Relaxed point defects in ZnSnAs2 (I-42d)

Each is one defect in a periodic cell, named by the atoms that it adds and removes. Nearby atoms may have rearranged, and its site needn't be the most stable one. Unless it was free, the lattice is the bulk crystal's, which may come from another functional.

One interstitial Sn atom (As24Sn13Zn12, charge +1, atomic moments summing to 0.6 μB), relaxed in r2SCAN:
49
Lattice="2.932 -8.7959 -5.8843 2.932 8.7959 -5.8843 8.7959 -2.932 5.8843" pbc="T T T"
Zn 5.948 -0.038 -11.691
Zn 6.015 -2.811 -8.685
As 4.483 1.556 -7.444
As 4.374 -4.342 -7.317
As 7.408 -1.497 -7.273
Sn 5.904 -5.894 -5.877
Sn 5.87 0.031 -5.852
Zn 8.769 -2.913 -5.831
Sn 11.692 -0.001 -5.81
As 13.271 -4.402 -4.451
As 4.342 4.439 -4.48
As 4.287 -7.307 -4.381
As 7.503 -4.435 -4.402
As 4.29 -1.489 -4.425
As 10.095 -1.463 -4.361
As 7.486 1.488 -4.405
Zn 8.835 -5.908 -2.954
Zn 2.976 -5.808 -2.958
Sn 5.896 -2.952 -2.964
Zn 2.971 -0.052 -2.959
Sn 5.817 2.888 -2.966
Sn 5.912 -8.739 -2.93
Sn 11.705 -2.947 -2.939
Zn 8.741 -0.026 -2.944
As 7.125 4.733 -1.673
As 10.263 -4.552 -1.475
As 4.43 -4.52 -1.467
As 1.482 -1.306 -1.474
As 7.314 -1.338 -1.468
As 4.396 1.291 -1.475
As 10.196 1.407 -1.54
As 7.371 -7.174 -1.44
As 10.091 -10.627 -1.224
Zn 11.814 -0.122 -0.18
Sn 8.543 3.131 -0.24
Zn 5.882 -5.851 -0.001
Zn 11.73 -5.848 -0.012
Sn 8.781 -2.954 -0.036
Sn 3.023 -2.847 -0.045
Zn 5.904 0.034 -0.016
As 10.423 -7.324 1.467
As 7.203 -4.388 1.469
As 10.371 -1.536 1.503
As 4.574 -1.373 1.467
As 7.257 1.431 1.488
Sn 10.324 1.461 1.482
Sn 8.829 -5.841 2.918
Zn 5.856 -2.908 2.863
Sn 8.573 -0.274 3.159

As in place of one Zn atom (As25Sn12Zn11, charge +3), relaxed in r2SCAN:
48
Lattice="2.932 -8.7959 -5.8843 2.932 8.7959 -5.8843 8.7959 -2.932 5.8843" pbc="T T T"
Zn 5.969 -2.932 -8.815
Sn 8.815 -0.066 -8.783
Zn 5.758 2.966 -8.802
As 4.387 -4.203 -7.376
As 7.318 -1.603 -7.301
As 4.393 1.603 -7.331
Sn 5.903 -5.811 -5.978
As 2.94 -8.786 -5.881
Zn 8.769 -2.972 -5.875
Zn 2.938 2.936 -5.892
Zn 8.775 2.901 -5.917
Sn 5.831 -0.002 -5.85
Sn 11.673 0.031 -5.817
Sn 5.912 5.811 -5.814
As 4.288 -7.283 -4.394
As 7.432 -4.418 -4.385
As 13.31 -4.421 -4.402
As 4.227 -1.482 -4.383
As 10.085 -1.489 -4.419
As 7.467 1.456 -4.427
As 4.26 4.374 -4.405
Zn 8.77 -0.008 -2.963
Zn 2.972 0.094 -2.964
Sn 5.881 2.908 -2.959
Sn 11.64 2.917 -2.976
Zn 8.775 5.747 -2.972
Zn 8.805 -5.852 -2.95
Sn 5.858 -2.916 -2.933
Sn 11.693 -2.865 -2.913
As 10.238 -10.383 -1.498
As 7.34 -7.192 -1.501
As 4.391 -4.545 -1.502
As 10.26 -4.533 -1.491
As 1.493 -1.338 -1.485
As 7.322 -1.32 -1.473
As 4.429 1.327 -1.457
As 10.263 1.289 -1.487
As 7.302 4.524 -1.463
Sn 8.768 2.881 -0.081
Zn 11.715 -5.823 -0.015
Sn 8.798 -2.917 -0.034
Zn 5.9 0.011 0.003
As 7.187 -4.405 1.407
As 10.407 -1.469 1.443
As 10.391 -7.285 1.464
As 4.576 -1.459 1.496
As 7.202 1.471 1.498
Sn 8.877 0.029 2.9

Zn in place of one As atom (As23Sn12Zn13, charge +1), loosely relaxed in r2SCAN:
48
Lattice="2.932 -8.7959 -5.8843 2.932 8.7959 -5.8843 8.7959 -2.932 5.8843" pbc="T T T"
Zn 5.946 -2.905 -8.848
Sn 8.671 -0.059 -8.702
Zn 5.669 3.128 -8.588
As 4.385 -4.161 -7.472
As 4.414 1.519 -7.325
As 7.351 -1.719 -7.229
Sn 5.705 -5.822 -5.99
Sn 11.704 -0.023 -5.862
Zn 2.966 2.949 -5.882
Zn 8.822 -3.046 -5.803
Sn 5.904 -0.054 -5.839
Zn 4.314 -7.339 -4.397
As 7.385 -4.491 -4.419
As 13.37 -4.383 -4.402
As 4.241 -1.476 -4.412
As 10.121 -1.496 -4.389
As 7.483 1.469 -4.405
As 4.307 4.403 -4.418
Zn 8.762 -5.898 -2.961
Sn 5.879 -2.93 -2.974
Zn 2.983 0.063 -2.973
Sn 11.72 -2.956 -2.943
Zn 8.802 0.002 -2.941
Sn 5.894 2.941 -2.933
As 10.268 -10.319 -1.513
As 7.333 -7.243 -1.473
As 10.215 -4.54 -1.491
As 1.554 -1.313 -1.486
As 7.301 -1.307 -1.481
As 10.32 1.327 -1.497
As 4.38 1.391 -1.47
As 7.366 4.547 -1.463
As 4.452 -4.521 -1.446
Zn 11.536 5.682 -0.246
Zn 11.742 -5.831 -0.069
Zn 5.914 -5.899 0.005
Sn 2.981 -2.913 0.04
Sn 8.785 -2.901 -0.029
Zn 5.832 0.035 -0.026
Sn 8.839 2.922 -0.039
As 10.444 -7.34 1.421
As 10.402 -1.454 1.446
As 7.199 1.494 1.426
As 7.213 -4.386 1.46
As 4.512 -1.387 1.51
Sn 8.839 -5.84 2.933
Zn 5.865 -2.923 2.923
Sn 8.816 0.058 2.877

Zn in place of one As atom (As23Sn12Zn13, charge +3), relaxed in r2SCAN:
48
Lattice="2.932 -8.7959 -5.8843 2.932 8.7959 -5.8843 8.7959 -2.932 5.8843" pbc="T T T"
Zn 6.144 0.631 -9.349
Zn 5.964 -2.949 -8.791
Sn 8.698 0.009 -8.831
Zn 5.622 3.255 -8.615
As 4.348 -4.226 -7.371
As 4.477 1.448 -7.414
As 7.414 -1.687 -7.273
Sn 6.119 -5.575 -6.129
Zn 2.947 -2.882 -5.868
Sn 11.669 -0.035 -5.908
Zn 2.982 2.971 -5.898
Zn 8.873 -3.024 -5.814
Sn 5.94 -0.098 -5.812
As 4.243 -1.459 -4.379
As 10.097 -1.466 -4.381
As 7.498 1.455 -4.418
As 4.308 4.393 -4.417
As 7.476 -4.415 -4.294
As 13.349 -4.404 -4.321
Sn 5.925 2.934 -2.969
Zn 8.829 -5.952 -2.919
Sn 11.614 -2.99 -2.931
Sn 5.837 -2.901 -2.913
Zn 2.924 0.047 -2.95
Zn 8.759 -0.005 -2.915
As 10.247 -10.347 -1.521
As 7.296 -7.219 -1.503
As 1.499 -1.339 -1.489
As 7.307 -1.316 -1.451
As 4.425 1.334 -1.475
As 10.331 1.3 -1.526
As 7.372 4.524 -1.457
As 10.207 -4.576 -1.43
As 4.421 -4.527 -1.428
Zn 11.498 5.649 -0.242
Sn 8.852 2.877 -0.072
Zn 5.902 -5.887 0.001
Sn 2.954 -2.904 0.024
Sn 8.768 -2.92 -0.005
Zn 5.887 0.03 0.02
As 10.366 -7.326 1.386
As 10.442 -1.477 1.411
As 7.161 -4.364 1.464
As 4.503 -1.389 1.477
As 7.256 1.48 1.462
Sn 8.789 -5.831 2.897
Zn 5.823 -2.903 2.931
Sn 8.851 -0.019 2.878

Zn in place of one As atom (As23Sn12Zn13, charge -1), loosely relaxed in r2SCAN:
48
Lattice="2.932 -8.7959 -5.8843 2.932 8.7959 -5.8843 8.7959 -2.932 5.8843" pbc="T T T"
Zn 5.913 -2.888 -8.842
Zn 5.688 2.99 -8.664
As 4.48 -4.248 -7.403
As 7.399 -1.618 -7.336
As 4.378 1.525 -7.283
Zn 3.026 -2.94 -5.935
Zn 8.838 -2.943 -5.874
Zn 14.459 -2.882 -5.938
Sn 5.925 -0.06 -5.861
Zn 2.921 2.951 -5.862
Sn 5.792 -5.925 -5.816
Zn 4.067 -7.389 -4.501
As 13.318 -4.426 -4.457
As 7.499 -4.406 -4.449
As 4.289 -1.484 -4.392
As 10.168 -1.464 -4.41
As 7.501 1.469 -4.42
As 4.289 4.403 -4.426
Zn 8.792 -5.861 -2.957
Sn 5.917 -2.969 -2.969
Sn 11.745 -2.967 -2.958
Sn 5.748 -8.615 -2.916
Zn 2.967 0.014 -2.93
Zn 8.819 -0.01 -2.945
Sn 5.874 2.917 -2.948
As 10.188 -10.382 -1.584
As 10.285 -4.559 -1.473
As 4.42 -4.544 -1.475
As 7.336 -1.344 -1.472
As 10.29 1.342 -1.486
As 4.41 1.359 -1.469
As 7.343 4.529 -1.491
As 7.398 -7.203 -1.436
As 1.443 -1.255 -1.433
Sn 8.841 -8.799 -0.005
Zn 5.924 -5.878 -0.019
Sn 2.926 -2.89 -0.006
Sn 8.823 -2.937 -0.019
Zn 5.833 -0.038 -0.024
Sn 8.767 2.896 -0.007
As 10.465 -7.325 1.461
As 7.21 -4.387 1.456
As 10.402 -1.468 1.479
As 4.441 -1.397 1.492
As 7.167 1.426 1.458
Zn 5.801 -2.925 2.858
Sn 8.817 0.033 2.941
Sn 8.837 -5.828 2.951

Zn in place of one As atom (As23Sn12Zn13, charge -3), loosely relaxed in r2SCAN:
48
Lattice="2.932 -8.7959 -5.8843 2.932 8.7959 -5.8843 8.7959 -2.932 5.8843" pbc="T T T"
Zn 5.905 -2.898 -8.841
Zn 5.837 2.906 -8.838
As 4.45 -4.242 -7.388
As 7.401 -1.608 -7.349
As 4.38 1.611 -7.295
Zn 2.971 -2.948 -5.91
Zn 8.826 -2.935 -5.871
Sn 5.897 -0.032 -5.908
Sn 5.697 -5.956 -5.754
As 7.483 -4.412 -4.462
As 13.35 -4.377 -4.452
Zn 4.067 -7.334 -4.379
As 4.283 -1.47 -4.402
As 10.176 -1.452 -4.42
As 7.491 1.472 -4.446
As 4.316 4.428 -4.436
Sn 5.754 -8.691 -3.079
Sn 5.893 -2.988 -2.971
Zn 8.804 -0.005 -2.955
Sn 5.869 2.911 -2.951
Zn 8.756 -5.874 -2.938
Sn 11.765 -2.926 -2.938
Zn 2.951 0.006 -2.901
As 10.254 -10.433 -1.504
As 7.333 -7.258 -1.487
As 4.373 -4.555 -1.503
As 10.272 -4.535 -1.482
As 7.314 -1.334 -1.48
As 4.379 1.392 -1.451
As 10.268 1.351 -1.481
As 7.351 4.517 -1.473
As 1.427 -1.292 -1.443
Zn 5.894 -5.879 -0.079
Zn 11.719 -11.658 -0.003
Sn 8.85 -8.77 -0.027
Sn 3.003 -2.859 -0.015
Sn 8.8 -2.926 -0.012
Zn 5.804 -0.019 -0.013
Zn 11.712 0.023 0.029
Sn 8.781 2.909 0.038
As 7.181 -4.412 1.43
As 10.413 -7.313 1.497
As 4.548 -1.454 1.548
As 10.39 -1.459 1.495
As 7.167 1.423 1.475
Sn 8.819 -5.836 2.909
Zn 5.869 -2.951 2.912
Sn 8.799 0.012 2.978

Zn in place of one As atom (As23Sn12Zn13, charge +2, atomic moments summing to 0.6 μB), relaxed in r2SCAN:
48
Lattice="2.932 -8.7959 -5.8843 2.932 8.7959 -5.8843 8.7959 -2.932 5.8843" pbc="T T T"
Zn 6.187 0.663 -9.384
Zn 5.959 -2.967 -8.779
Sn 8.715 -0.006 -8.801
Zn 5.664 3.274 -8.635
As 4.496 1.471 -7.43
As 4.43 -4.267 -7.349
As 7.406 -1.694 -7.26
Zn 2.987 -2.912 -5.944
Sn 11.673 -0.03 -5.909
Zn 8.82 2.901 -5.874
Zn 2.977 2.977 -5.894
Sn 5.747 -5.943 -5.811
Zn 8.838 -3.068 -5.816
Sn 5.937 -0.089 -5.81
As 7.41 -4.461 -4.381
As 4.249 -1.484 -4.399
As 10.087 -1.477 -4.41
As 7.466 1.48 -4.391
As 4.31 4.401 -4.419
As 13.377 -4.381 -4.329
Zn 8.796 -5.865 -2.953
Zn 2.991 0.051 -2.954
Sn 11.634 -2.966 -2.95
Sn 5.89 -2.913 -2.944
Zn 8.774 0.005 -2.941
Sn 5.859 2.927 -2.908
As 10.257 -10.326 -1.537
As 7.311 -7.198 -1.503
As 1.518 -1.327 -1.504
As 7.327 -1.308 -1.462
As 10.332 1.314 -1.528
As 7.372 4.531 -1.473
As 10.23 -4.557 -1.447
As 4.445 -4.5 -1.43
As 4.387 1.345 -1.426
Zn 11.515 5.673 -0.264
Sn 8.85 2.898 -0.071
Sn 2.959 -2.898 0.025
Sn 8.797 -2.901 -0.01
Zn 5.887 0.043 -0.012
As 10.379 -7.309 1.373
As 7.182 -4.361 1.447
As 10.449 -1.463 1.432
As 4.516 -1.383 1.475
As 7.244 1.506 1.462
Sn 8.802 -5.824 2.897
Zn 5.841 -2.906 2.924
Sn 8.867 0.044 2.892

Zn in place of one As atom (As23Sn12Zn13, charge -2, atomic moments summing to 0.5 μB), relaxed in r2SCAN:
48
Lattice="2.932 -8.7959 -5.8843 2.932 8.7959 -5.8843 8.7959 -2.932 5.8843" pbc="T T T"
Zn 5.906 -2.892 -8.843
Zn 5.799 2.933 -8.77
As 4.463 -4.245 -7.396
As 7.398 -1.614 -7.343
As 4.387 1.575 -7.298
Zn 2.99 -2.952 -5.919
Zn 8.83 -2.94 -5.872
Zn 14.569 -2.875 -5.911
Sn 5.906 -0.047 -5.888
Zn 2.922 2.947 -5.865
Sn 5.752 -5.938 -5.79
As 7.493 -4.408 -4.451
As 13.333 -4.402 -4.459
Zn 4.057 -7.342 -4.44
As 4.283 -1.481 -4.399
As 10.172 -1.459 -4.415
As 7.495 1.466 -4.432
As 4.297 4.412 -4.431
Sn 5.742 -8.647 -3
Sn 5.905 -2.977 -2.968
Sn 5.87 2.913 -2.952
Zn 8.772 -5.87 -2.942
Sn 11.759 -2.946 -2.948
Zn 2.959 0.009 -2.919
Zn 8.816 -0.009 -2.947
As 10.217 -10.41 -1.54
As 7.359 -7.23 -1.456
As 4.401 -4.543 -1.478
As 10.28 -4.548 -1.478
As 7.327 -1.339 -1.476
As 10.28 1.347 -1.481
As 4.398 1.371 -1.463
As 7.343 4.521 -1.483
As 1.438 -1.28 -1.443
Sn 8.844 -8.782 -0.012
Zn 5.914 -5.869 -0.034
Sn 2.958 -2.881 -0.01
Sn 8.813 -2.931 -0.016
Zn 5.823 -0.029 -0.016
Sn 8.773 2.902 0.015
As 10.435 -7.321 1.486
As 7.199 -4.388 1.452
As 10.395 -1.463 1.486
As 4.484 -1.424 1.512
As 7.165 1.426 1.469
Sn 8.828 -5.834 2.929
Zn 5.826 -2.929 2.884
Sn 8.803 0.021 2.961

Zn in place of one Sn atom (As24Sn11Zn13, charge -2), relaxed in r2SCAN:
48
Lattice="2.932 -8.7959 -5.8843 2.932 8.7959 -5.8843 8.7959 -2.932 5.8843" pbc="T T T"
Zn 5.864 -0.002 -11.743
Zn 5.941 -2.912 -8.777
Sn 8.749 -0.054 -8.775
Zn 5.803 2.898 -8.782
As 4.395 -4.253 -7.339
As 7.252 -1.525 -7.258
As 4.486 1.511 -7.26
Sn 5.865 -5.872 -5.884
Zn 8.75 -2.909 -5.934
Zn 5.867 -0.008 -5.9
Sn 11.708 0.005 -5.878
Zn 2.995 2.905 -5.94
Sn 5.865 5.843 -5.885
Zn 2.959 -2.876 -5.831
Zn 8.754 2.885 -5.84
As 4.354 -1.378 -4.505
As 7.374 1.369 -4.515
As 4.271 -7.33 -4.39
As 7.448 -4.389 -4.405
As 13.33 -4.405 -4.376
As 10.122 -1.487 -4.411
As 4.269 4.379 -4.398
Sn 5.803 -2.893 -2.986
Zn 2.963 -0.065 -2.994
Zn 8.771 0.056 -3.008
Sn 5.919 2.873 -2.996
Zn 8.79 -5.859 -2.943
Sn 11.77 -2.877 -2.893
Sn 11.725 2.931 -2.939
Zn 8.78 5.856 -2.94
As 10.256 -10.396 -1.462
As 7.314 -7.2 -1.477
As 4.402 -4.541 -1.476
As 10.27 -4.529 -1.475
As 1.469 -1.329 -1.464
As 7.33 -1.332 -1.5
As 4.389 1.33 -1.491
As 10.262 1.319 -1.468
As 7.31 4.518 -1.466
Sn 8.792 -2.926 -0.017
Zn 5.863 -0.004 -0.025
Sn 8.809 2.941 -0.001
As 10.397 -7.326 1.471
As 7.192 -4.401 1.464
As 4.519 -1.457 1.475
As 10.405 -1.464 1.465
As 7.202 1.458 1.469
Sn 8.811 -0.003 2.949

Zn in place of one Sn atom (As24Sn11Zn13, charge -1, atomic moments summing to 0.6 μB), relaxed in r2SCAN:
48
Lattice="2.932 -8.7959 -5.8843 2.932 8.7959 -5.8843 8.7959 -2.932 5.8843" pbc="T T T"
Zn 5.871 -0.003 -11.752
Zn 5.908 -2.917 -8.776
Sn 8.757 -0.036 -8.787
Zn 5.814 2.906 -8.79
As 4.391 -4.263 -7.347
As 7.238 -1.524 -7.285
As 4.506 1.504 -7.278
Sn 5.864 -5.87 -5.883
Zn 8.755 -2.907 -5.91
Sn 11.716 0.008 -5.885
Zn 2.978 2.891 -5.91
Sn 5.869 5.852 -5.886
Zn 2.956 -2.879 -5.836
Zn 5.866 -0.001 -5.828
Zn 8.762 2.896 -5.841
As 4.352 -1.398 -4.506
As 7.384 1.39 -4.508
As 4.265 -7.33 -4.398
As 7.448 -4.385 -4.411
As 13.332 -4.404 -4.393
As 10.123 -1.477 -4.418
As 4.271 4.373 -4.408
Sn 5.808 -2.898 -2.976
Zn 2.971 -0.057 -2.988
Zn 8.771 0.043 -2.994
Sn 5.911 2.877 -2.974
Zn 8.792 -5.86 -2.944
Sn 11.761 -2.889 -2.899
Zn 8.788 5.864 -2.944
As 10.258 -10.4 -1.463
As 7.314 -7.194 -1.473
As 4.4 -4.543 -1.472
As 10.266 -4.53 -1.48
As 1.473 -1.329 -1.468
As 7.327 -1.33 -1.502
As 4.388 1.329 -1.488
As 10.263 1.315 -1.481
As 7.314 4.53 -1.475
Sn 8.787 -2.929 -0.022
Zn 5.864 -0.004 -0.025
Sn 8.802 2.934 0.008
As 10.403 -7.329 1.469
As 7.191 -4.401 1.467
As 4.522 -1.456 1.476
As 10.4 -1.475 1.462
As 7.193 1.456 1.465
Sn 8.803 -5.862 2.939
Sn 8.804 -0.006 2.945

Sn in place of one Zn atom (As24Sn13Zn11, charge +2), loosely relaxed in r2SCAN:
48
Lattice="2.932 -8.7959 -5.8843 2.932 8.7959 -5.8843 8.7959 -2.932 5.8843" pbc="T T T"
Zn 5.931 -2.969 -8.79
Sn 8.837 -0.047 -8.783
Zn 5.802 2.983 -8.781
As 4.391 -4.243 -7.344
As 7.327 -1.6 -7.332
As 4.396 1.602 -7.344
Sn 2.933 -8.788 -5.88
Sn 5.917 -5.818 -5.931
Zn 8.79 -2.941 -5.888
Sn 5.854 -0.001 -5.876
Zn 8.781 2.909 -5.906
Sn 11.687 0.043 -5.843
Sn 5.896 5.816 -5.841
As 7.466 -4.386 -4.398
As 4.257 -1.469 -4.409
As 10.107 -1.472 -4.422
As 7.464 1.461 -4.423
As 4.252 4.376 -4.413
As 4.351 -7.232 -4.322
As 13.239 -4.494 -4.331
Zn 8.801 -5.849 -2.95
Zn 8.777 -0.007 -2.961
Zn 2.98 0.066 -2.98
Sn 5.868 2.915 -2.958
Sn 11.665 2.898 -2.984
Zn 8.755 5.785 -2.989
Sn 5.862 -2.919 -2.94
Sn 11.68 -2.891 -2.902
As 10.173 -10.319 -1.564
As 1.545 -1.406 -1.556
As 7.337 -7.182 -1.484
As 4.405 -4.532 -1.475
As 10.246 -4.534 -1.465
As 7.326 -1.325 -1.475
As 4.417 1.328 -1.46
As 10.255 1.3 -1.48
As 7.306 4.531 -1.476
Sn 8.746 2.885 -0.064
Zn 11.725 -5.833 -0.008
Sn 8.781 -2.926 -0.015
Zn 5.888 0 -0.007
Zn 11.727 -0.007 -0.011
As 7.182 -4.41 1.434
As 10.403 -7.308 1.464
As 4.548 -1.462 1.466
As 10.395 -1.471 1.453
As 7.183 1.467 1.48
Sn 8.85 0.04 2.896

Sn in place of one Zn atom (As24Sn13Zn11, charge +1, atomic moments summing to 0.6 μB), relaxed in r2SCAN:
48
Lattice="2.932 -8.7959 -5.8843 2.932 8.7959 -5.8843 8.7959 -2.932 5.8843" pbc="T T T"
Zn 5.936 -2.974 -8.786
Sn 8.834 -0.048 -8.799
Zn 5.801 2.972 -8.786
As 4.392 -4.233 -7.348
As 7.339 -1.604 -7.331
As 4.393 1.601 -7.343
Sn 5.895 -5.83 -5.928
Zn 8.791 -2.946 -5.889
Sn 5.852 -0.013 -5.881
Sn 11.664 0.058 -5.865
Zn 8.782 2.908 -5.896
Sn 5.915 5.799 -5.857
As 7.467 -4.389 -4.406
As 4.256 -1.474 -4.403
As 10.108 -1.474 -4.419
As 7.465 1.457 -4.423
As 4.258 4.377 -4.413
As 4.343 -7.237 -4.314
As 13.231 -4.504 -4.294
Zn 8.796 -5.849 -2.952
Zn 8.784 -0.007 -2.958
Zn 2.981 0.063 -2.985
Sn 5.874 2.918 -2.955
Sn 11.689 2.904 -2.985
Zn 8.765 5.823 -2.98
Sn 5.863 -2.93 -2.942
Sn 11.668 -2.905 -2.89
As 10.173 -10.272 -1.556
As 1.594 -1.426 -1.564
As 7.316 -7.156 -1.493
As 4.426 -4.557 -1.479
As 7.327 -1.323 -1.479
As 4.418 1.332 -1.46
As 10.261 1.313 -1.475
As 7.317 4.55 -1.485
As 10.232 -4.538 -1.444
Sn 8.747 2.9 -0.057
Zn 11.719 -5.842 -0.005
Sn 8.766 -2.93 -0.003
Zn 5.883 -0.004 -0.015
Zn 11.722 -0.008 -0.011
Sn 11.72 5.844 -0.018
As 10.401 -7.322 1.459
As 7.172 -4.405 1.46
As 4.557 -1.463 1.454
As 10.391 -1.465 1.457
As 7.175 1.477 1.469
Sn 8.836 0.055 2.889
